Relaxed structures from a DFT study of gaseous Fe(CO)3(PH3); name: tricarbonyl(phosphine)iron

They can include metastable forms and fragments. An ion may have rearranged or come apart. Learned potentials proposed many of the starting structures.

The neutral form of Fe(CO)3(PH3) (3 C, 1 Fe, 3 H, 3 O and 1 P atoms, triplet), relaxed in ωB97X-D3(BJ):
11
pbc="F F F"
Fe -0.371 -0.078 0.009
C -0.878 -1.842 -0.072
O -1.233 -2.926 -0.123
C -1.418 0.44 1.429
O -2.101 0.744 2.291
C -1.423 0.566 -1.354
O -2.108 0.946 -2.183
P 1.873 0.424 0.003
H 2.669 0.029 -1.089
H 2.288 1.768 0.061
H 2.701 -0.071 1.028

The cation of Fe(CO)3(PH3) (3 C, 1 Fe, 3 H, 3 O and 1 P atoms, charge +1, doublet), relaxed in ωB97X-D3(BJ):
11
pbc="F F F"
Fe -0.457 0.073 0.354
C -0.032 -1.51 1.268
O 0.238 -2.458 1.807
C -1.973 0.306 1.415
O -2.887 0.444 2.055
C -0.835 1.655 -0.581
O -1.052 2.602 -1.146
P 1.38 -0.221 -0.991
H 1.082 -0.616 -2.306
H 2.188 0.9 -1.233
H 2.348 -1.175 -0.643

The anion of Fe(CO)3(PH3) (3 C, 1 Fe, 3 H, 3 O and 1 P atoms, charge -1, doublet), relaxed in ωB97X-D3(BJ):
11
pbc="F F F"
Fe -0.446 -0.286 0.265
C -0.748 -1.983 -0.128
O -1 -3.078 -0.431
C -1.359 0.542 1.532
O -2.011 1.101 2.318
C -1.194 0.461 -1.144
O -1.689 0.954 -2.073
P 1.565 0.391 -0.015
H 2.345 0.076 -1.164
H 1.926 1.768 -0.051
H 2.612 0.055 0.89

The neutral form of Fe(CO)2(PH3) (2 C, 1 Fe, 3 H, 2 O and 1 P atoms, triplet), relaxed in ωB97X-D3(BJ):
9
pbc="F F F"
Fe -0.035 0.67 0.215
C 1.74 0.33 0.218
O 2.872 0.135 0.226
C -0.031 2.401 0.786
O 0.054 3.482 1.15
P -0.976 -1.282 -0.485
H -2.358 -1.513 -0.66
H -0.706 -2.434 0.281
H -0.559 -1.789 -1.731

The cation of Fe(CO)2(PH3) (2 C, 1 Fe, 3 H, 2 O and 1 P atoms, charge +1, quartet), relaxed in ωB97X-D3(BJ):
9
pbc="F F F"
Fe 0.4 0.36 0.666
C 2.344 0.012 0.354
O 3.427 -0.197 0.157
C -0.058 2.306 0.589
O -0.328 3.392 0.527
P -1.139 -1.163 -0.354
H -2.5 -1.051 -0.032
H -0.942 -2.538 -0.151
H -1.204 -1.12 -1.756

The anion of Fe(CO)2(PH3) (2 C, 1 Fe, 3 H, 2 O and 1 P atoms, charge -1, doublet), relaxed in ωB97X-D3(BJ):
9
pbc="F F F"
Fe 0.121 0.002 -0.69
C -0.116 -1.531 -1.522
O -0.232 -2.545 -2.102
C 1.075 1.286 -1.428
O 1.734 2.102 -1.953
P -0.556 0.174 1.342
H -0.801 1.353 2.12
H -1.639 -0.513 1.978
H 0.414 -0.327 2.256
